Relaxed structures from a DFT study of the aqueous equilibrium [Ga(H2O)6]³⁺ + CH5N ⇌ [Ga(CH5N)(H2O)5]³⁺ + H2O; ligand, in any protonation state: methylamine

They can include metastable forms and fragments. Learned potentials proposed many of the starting structures.

A dissolved species (1 C, 1 Ga, 15 H, 1 N and 5 O atoms, charge +3, singlet), relaxed in B3LYP-D4 in a continuum of water:
23
pbc="F F F"
Ga 0.065 0.246 0.28
C -0.585 -1.747 -1.908
N -1.029 -0.497 -1.236
H -1.235 -1.956 -2.768
H -0.643 -2.581 -1.198
H 0.45 -1.628 -2.248
H -1.092 0.249 -1.938
H -1.988 -0.62 -0.893
O -0.799 2.058 0
O 1.179 1.051 1.777
O 1.584 0.706 -0.971
O -1.362 -0.172 1.648
O 0.992 -1.486 0.722
H -0.582 2.746 0.654
H -0.718 2.474 -0.877
H 1.781 1.775 1.53
H 0.697 1.343 2.571
H 2.408 0.199 -0.856
H 1.837 1.645 -1.017
H -1.078 -0.647 2.449
H -1.926 0.566 1.944
H 1.601 -1.442 1.481
H 0.444 -2.281 0.851

A dissolved species (1 C, 1 Ga, 15 H, 1 N and 5 O atoms, charge +3, singlet), relaxed in B3LYP-D4 in a continuum of water:
23
pbc="F F F"
Ga 0.132 -0.348 -0.115
C -0.572 2.537 0.483
N -0.821 1.396 -0.438
H 0.476 2.846 0.399
H -0.777 2.221 1.512
H -1.228 3.376 0.217
H -0.622 1.691 -1.401
H -1.824 1.177 -0.436
O 1.247 -0.196 -1.79
O -0.846 -0.622 1.633
O -1.309 -1.333 -1.155
O 1.039 -2.143 0.157
O 1.665 0.469 0.896
H 0.829 0.138 -2.603
H 1.752 -0.991 -2.039
H -1.801 -0.428 1.667
H -0.726 -1.484 2.069
H -1.008 -1.862 -1.916
H -1.908 -1.901 -0.639
H 0.469 -2.932 0.111
H 1.594 -2.244 0.951
H 1.676 0.353 1.862
H 2.564 0.28 0.573

A dissolved species (1 C, 1 Ga, 15 H, 1 N and 5 O atoms, charge +3, singlet), relaxed in B3LYP-D4 in a continuum of water:
23
pbc="F F F"
Ga 0.298 -0.145 0.173
C -2.099 0.887 -1.363
N -1.664 0.176 -0.132
H -3.196 0.915 -1.407
H -1.709 1.912 -1.347
H -1.708 0.361 -2.242
H -2.031 0.671 0.689
H -2.112 -0.748 -0.109
O 0.948 1.177 -1.2
O -0.16 -1.568 1.549
O 2.26 -0.551 0.498
O 0.333 -1.562 -1.262
O 0.417 1.286 1.596
H 0.625 2.094 -1.142
H 1.916 1.229 -1.289
H 0.59 -1.971 2.02
H -0.829 -1.359 2.227
H 2.57 -1.45 0.286
H 2.608 -0.334 1.382
H 0.402 -2.487 -0.966
H 0.974 -1.449 -1.988
H 0.426 0.981 2.521
H 1.141 1.933 1.507

A dissolved species with 12 outer waters (1 C, 1 Ga, 39 H, 1 N and 17 O atoms, charge +3, singlet), relaxed in B3LYP-D4 in a continuum of water:
59
pbc="F F F"
Ga 0.251 1.025 -0.033
C 0.292 4.024 0.576
N -0.463 2.947 -0.103
H 1.292 4.107 0.134
H 0.395 3.778 1.64
H -0.233 4.985 0.475
H -0.577 3.186 -1.093
H -1.416 2.918 0.28
O 1.136 1.351 -1.814
O -0.558 0.838 1.798
O -1.454 0.424 -0.918
O 0.861 -0.9 -0.065
O 1.982 1.495 0.837
H 0.522 1.556 -2.58
H 1.726 0.613 -2.111
H -1.396 1.365 1.905
H -0.761 -0.068 2.167
H -1.314 -0.086 -1.768
H -2.034 -0.147 -0.346
H 0.179 -1.616 -0.213
H 1.447 -1.201 0.689
H 2.064 1.221 1.786
H 2.82 1.195 0.37
O -2.749 2.36 1.821
H -3.571 1.869 1.659
H -2.927 2.904 2.604
O -1.386 -1.465 2.823
H -1.626 -1.441 3.761
H -0.813 -2.27 2.689
O 2.24 0.607 3.387
H 1.451 0.723 3.941
H 2.984 0.929 3.92
O -3.109 -2.7 -3.367
H -3.959 -2.325 -3.084
H -3.281 -3.048 -4.257
O -0.555 1.753 -3.806
H -0.858 0.818 -3.834
H -0.141 1.92 -4.666
O 2.707 -0.809 -2.19
H 2.836 -1.387 -2.958
H 2.112 -1.277 -1.573
O -0.879 -2.9 -0.372
H -1.747 -2.478 -0.179
H -0.955 -3.294 -1.254
O 4.17 0.731 -0.431
H 3.837 0.095 -1.103
H 4.776 0.222 0.128
O -2.887 -1.291 0.562
H -2.544 -1.353 1.486
H -3.853 -1.343 0.609
O -1.104 -0.878 -3.209
H -1.831 -1.543 -3.32
H -0.277 -1.384 -3.211
O 0.208 -3.529 2.159
H -0.11 -3.515 1.232
H 1.046 -3.019 2.135
O 2.357 -1.745 1.961
H 2.398 -0.973 2.573
H 3.275 -1.972 1.749
